Relaxed structures from a DFT study of CH3C(CH2)CH2 adsorbed on Al/Rh-terminated RhAl(110)

They can include metastable forms and reference structures, such as a clean host or a free molecule. Learned potentials proposed many of the starting structures, and made any amorphous part.

A slab (Al32C4H7Rh32), relaxed in rev-vdW-DF2 with the first 32 atoms held:
75
Lattice="10.3569 0 0 -3.4523 9.7646 0 0 0 22.5" pbc="T T F"
Rh 0.863 1.221 6
Al 3.452 1.221 6
Rh 6.042 1.221 6
Al 8.631 1.221 6
Al 0 3.662 6
Rh 2.589 3.662 6
Al 5.178 3.662 6
Rh 7.768 3.662 6
Rh -0.863 6.103 6
Al 1.726 6.103 6
Rh 4.315 6.103 6
Al 6.905 6.103 6
Al -1.726 8.544 6
Rh 0.863 8.544 6
Al 3.452 8.544 6
Rh 6.042 8.544 6
Al 0 0 8.114
Rh 2.589 0 8.114
Al 5.178 0 8.114
Rh 7.768 0 8.114
Rh -0.863 2.441 8.114
Al 1.726 2.441 8.114
Rh 4.315 2.441 8.114
Al 6.905 2.441 8.114
Al -1.726 4.882 8.114
Rh 0.863 4.882 8.114
Al 3.452 4.882 8.114
Rh 6.042 4.882 8.114
Rh -2.589 7.324 8.114
Al 0 7.324 8.114
Rh 2.589 7.324 8.114
Al 5.179 7.324 8.114
Rh 0.891 1.204 10.2
Rh 6.034 1.225 10.182
Al 8.623 1.226 10.241
Al -0.002 3.664 10.238
Rh 2.596 3.655 10.182
Rh 7.762 3.667 10.185
Rh -0.887 6.114 10.187
Al 1.733 6.095 10.239
Rh 4.323 6.098 10.183
Al 3.456 8.546 10.236
Rh 6.061 8.527 10.184
Rh 0.836 8.565 10.202
Al 3.456 1.221 10.282
Al 5.18 3.663 10.255
Al 6.902 6.098 10.277
Al -1.725 8.547 10.293
Rh -0.856 2.45 12.24
Rh 0.865 4.866 12.241
Rh 2.608 7.33 12.236
Rh 4.309 9.757 12.24
Al 10.294 0.03 12.327
Rh 4.324 2.449 12.268
Rh 6.044 4.881 12.274
Al 0.055 7.276 12.332
Al 5.199 0.005 12.416
Al 1.728 2.443 12.408
Al 6.92 2.436 12.438
Al -1.723 4.884 12.44
Al 3.448 4.89 12.433
Al 5.19 7.324 12.432
Rh -2.554 7.358 12.392
Rh -0.846 9.739 12.443
C -2.419 7.841 14.533
C 2.221 0.302 14.615
C -1.203 8.647 14.66
H 1.254 0.793 14.772
H 7.027 8.385 14.82
H 0.156 6.94 14.95
H -2.363 6.876 15.048
H 3.065 0.835 15.057
H 0.927 8.537 15.159
C -0.007 7.974 15.296
H -0.218 7.912 16.379

A slab (Al32C4H7Rh32), relaxed in rev-vdW-DF2 with the first 32 atoms held:
75
Lattice="10.3569 0 0 -3.4523 9.7646 0 0 0 22.5" pbc="T T F"
Rh 0.863 1.221 6
Al 3.452 1.221 6
Rh 6.042 1.221 6
Al 8.631 1.221 6
Al 0 3.662 6
Rh 2.589 3.662 6
Al 5.178 3.662 6
Rh 7.768 3.662 6
Rh -0.863 6.103 6
Al 1.726 6.103 6
Rh 4.315 6.103 6
Al 6.905 6.103 6
Al -1.726 8.544 6
Rh 0.863 8.544 6
Al 3.452 8.544 6
Rh 6.042 8.544 6
Al 0 0 8.114
Rh 2.589 0 8.114
Al 5.178 0 8.114
Rh 7.768 0 8.114
Rh -0.863 2.441 8.114
Al 1.726 2.441 8.114
Rh 4.315 2.441 8.114
Al 6.905 2.441 8.114
Al -1.726 4.882 8.114
Rh 0.863 4.882 8.114
Al 3.452 4.882 8.114
Rh 6.042 4.882 8.114
Rh -2.589 7.324 8.114
Al 0 7.324 8.114
Rh 2.589 7.324 8.114
Al 5.179 7.324 8.114
Rh 0.87 1.217 10.185
Rh 6.019 1.234 10.184
Al 8.639 1.215 10.24
Rh 2.608 3.643 10.187
Al 0.003 3.66 10.238
Rh 7.743 3.683 10.2
Rh -0.872 6.107 10.181
Al 1.717 6.107 10.239
Rh 4.344 6.084 10.203
Rh 0.856 8.55 10.183
Al 3.453 8.548 10.236
Rh 6.048 8.538 10.182
Al 3.449 1.217 10.277
Al 5.181 3.665 10.292
Al 6.904 6.107 10.282
Al -1.725 8.547 10.255
Rh -0.856 2.451 12.24
Rh 0.848 4.879 12.241
Rh 2.59 7.344 12.235
Rh 4.311 9.756 12.24
Rh 2.588 0.003 12.274
Al 6.954 2.391 12.327
Al 3.389 4.918 12.334
Rh -2.584 7.335 12.267
Al 5.175 0.012 12.434
Al 10.347 0.014 12.438
Al 1.729 2.445 12.442
Rh 4.34 2.491 12.394
Al -1.724 4.884 12.407
Rh 6.012 4.891 12.445
Al 0.009 7.323 12.433
Al 5.177 7.346 12.414
C 4.757 2.804 14.529
C 6.487 4.641 14.611
C 5.132 4.217 14.653
H 5.563 2.118 14.823
H 7.264 3.884 14.763
H 3.083 4.963 14.948
H 3.825 2.553 15.047
H 6.726 5.613 15.05
H 4.353 6.198 15.165
C 4.115 5.133 15.298
H 4.122 4.908 16.38

A slab (Al32C4H7Rh32), relaxed in rev-vdW-DF2 with the first 32 atoms held:
75
Lattice="10.3569 0 0 -3.4523 9.7646 0 0 0 22.5" pbc="T T F"
Rh 0.863 1.221 6
Al 3.452 1.221 6
Rh 6.042 1.221 6
Al 8.631 1.221 6
Al 0 3.662 6
Rh 2.589 3.662 6
Al 5.178 3.662 6
Rh 7.768 3.662 6
Rh -0.863 6.103 6
Al 1.726 6.103 6
Rh 4.315 6.103 6
Al 6.905 6.103 6
Al -1.726 8.544 6
Rh 0.863 8.544 6
Al 3.452 8.544 6
Rh 6.042 8.544 6
Al 0 0 8.114
Rh 2.589 0 8.114
Al 5.178 0 8.114
Rh 7.768 0 8.114
Rh -0.863 2.441 8.114
Al 1.726 2.441 8.114
Rh 4.315 2.441 8.114
Al 6.905 2.441 8.114
Al -1.726 4.882 8.114
Rh 0.863 4.882 8.114
Al 3.452 4.882 8.114
Rh 6.042 4.882 8.114
Rh -2.589 7.324 8.114
Al 0 7.324 8.114
Rh 2.589 7.324 8.114
Al 5.179 7.324 8.114
Rh 0.857 1.227 10.182
Al 3.452 1.217 10.236
Rh 6.048 1.215 10.183
Rh 2.561 3.68 10.203
Al 5.188 3.658 10.239
Rh 7.776 3.658 10.181
Rh -0.839 6.082 10.2
Rh 4.296 6.122 10.187
Al 6.902 6.104 10.238
Al -1.734 8.55 10.241
Rh 0.886 8.531 10.184
Rh 6.035 8.548 10.185
Al 8.63 1.218 10.255
Al 0.001 3.658 10.282
Al 1.724 6.1 10.293
Al 3.457 8.549 10.277
Rh 2.594 0.009 12.24
Rh 4.315 2.421 12.235
Rh 6.057 4.887 12.241
Rh 7.761 7.314 12.24
Rh 9.489 2.43 12.268
Al 3.516 4.847 12.333
Al -0.049 7.373 12.327
Rh 4.317 9.763 12.274
Al 1.727 2.42 12.415
Al 6.896 2.442 12.433
Rh 0.893 4.875 12.444
Al 8.629 4.88 12.408
Rh 2.567 7.277 12.393
Al 5.177 7.32 12.441
Al -3.442 9.751 12.438
Al 1.73 9.753 12.433
C 2.159 6.977 14.532
C 0.441 5.13 14.613
C 1.792 5.564 14.657
H -0.341 5.882 14.767
H 1.349 7.66 14.823
H 3.847 4.83 14.948
H 3.09 7.235 15.047
H 0.209 4.157 15.054
H 2.585 3.586 15.162
C 2.816 4.652 15.298
H 2.808 4.874 16.38

A slab (Al32C4H7Rh32), relaxed in rev-vdW-DF2 with the first 32 atoms held:
75
Lattice="10.3569 0 0 -3.4523 9.7646 0 0 0 22.5" pbc="T T F"
Rh 0.863 1.221 6
Al 3.452 1.221 6
Rh 6.042 1.221 6
Al 8.631 1.221 6
Al 0 3.662 6
Rh 2.589 3.662 6
Al 5.178 3.662 6
Rh 7.768 3.662 6
Rh -0.863 6.103 6
Al 1.726 6.103 6
Rh 4.315 6.103 6
Al 6.905 6.103 6
Al -1.726 8.544 6
Rh 0.863 8.544 6
Al 3.452 8.544 6
Rh 6.042 8.544 6
Al 0 0 8.114
Rh 2.589 0 8.114
Al 5.178 0 8.114
Rh 7.768 0 8.114
Rh -0.863 2.441 8.114
Al 1.726 2.441 8.114
Rh 4.315 2.441 8.114
Al 6.905 2.441 8.114
Al -1.726 4.882 8.114
Rh 0.863 4.882 8.114
Al 3.452 4.882 8.114
Rh 6.042 4.882 8.114
Rh -2.589 7.324 8.114
Al 0 7.324 8.114
Rh 2.589 7.324 8.114
Al 5.179 7.324 8.114
Rh 0.873 1.199 10.208
Rh 6.04 1.221 10.185
Al 8.632 1.218 10.239
Al 0.002 3.663 10.242
Rh 2.594 3.665 10.179
Al 5.18 3.666 10.245
Rh 7.768 3.661 10.183
Rh -0.86 6.1 10.183
Al 1.728 6.109 10.243
Rh 4.316 6.101 10.182
Al 6.901 6.098 10.239
Al 3.446 8.538 10.242
Rh 6.045 8.548 10.202
Rh 0.84 8.563 10.192
Al 3.455 1.222 10.267
Al -1.727 8.543 10.269
Rh 9.486 2.446 12.235
Rh 2.584 7.32 12.249
Rh 7.759 7.301 12.237
Rh 4.299 9.762 12.24
Al 1.739 2.465 12.335
Rh 4.33 2.46 12.255
Rh 0.873 4.887 12.253
Rh 6.043 4.88 12.255
Al 6.899 2.454 12.411
Al -1.723 4.874 12.424
Al 0.016 7.317 12.399
Al 5.158 7.308 12.411
Rh -0.85 9.76 12.37
Al 1.729 9.756 12.424
Al 10.341 0.012 12.528
Al 3.463 4.897 12.46
C 2.232 0.269 14.576
C -0.227 0.671 14.798
H 2.433 1.321 14.81
H -0.101 1.758 14.753
H -2.14 7.462 14.84
C -2.568 9.598 14.894
H -0.443 9.386 14.998
H 9.153 0.316 15.128
H 6.545 7.867 15.339
C -2.763 8.19 15.389
H -2.448 8.154 16.447
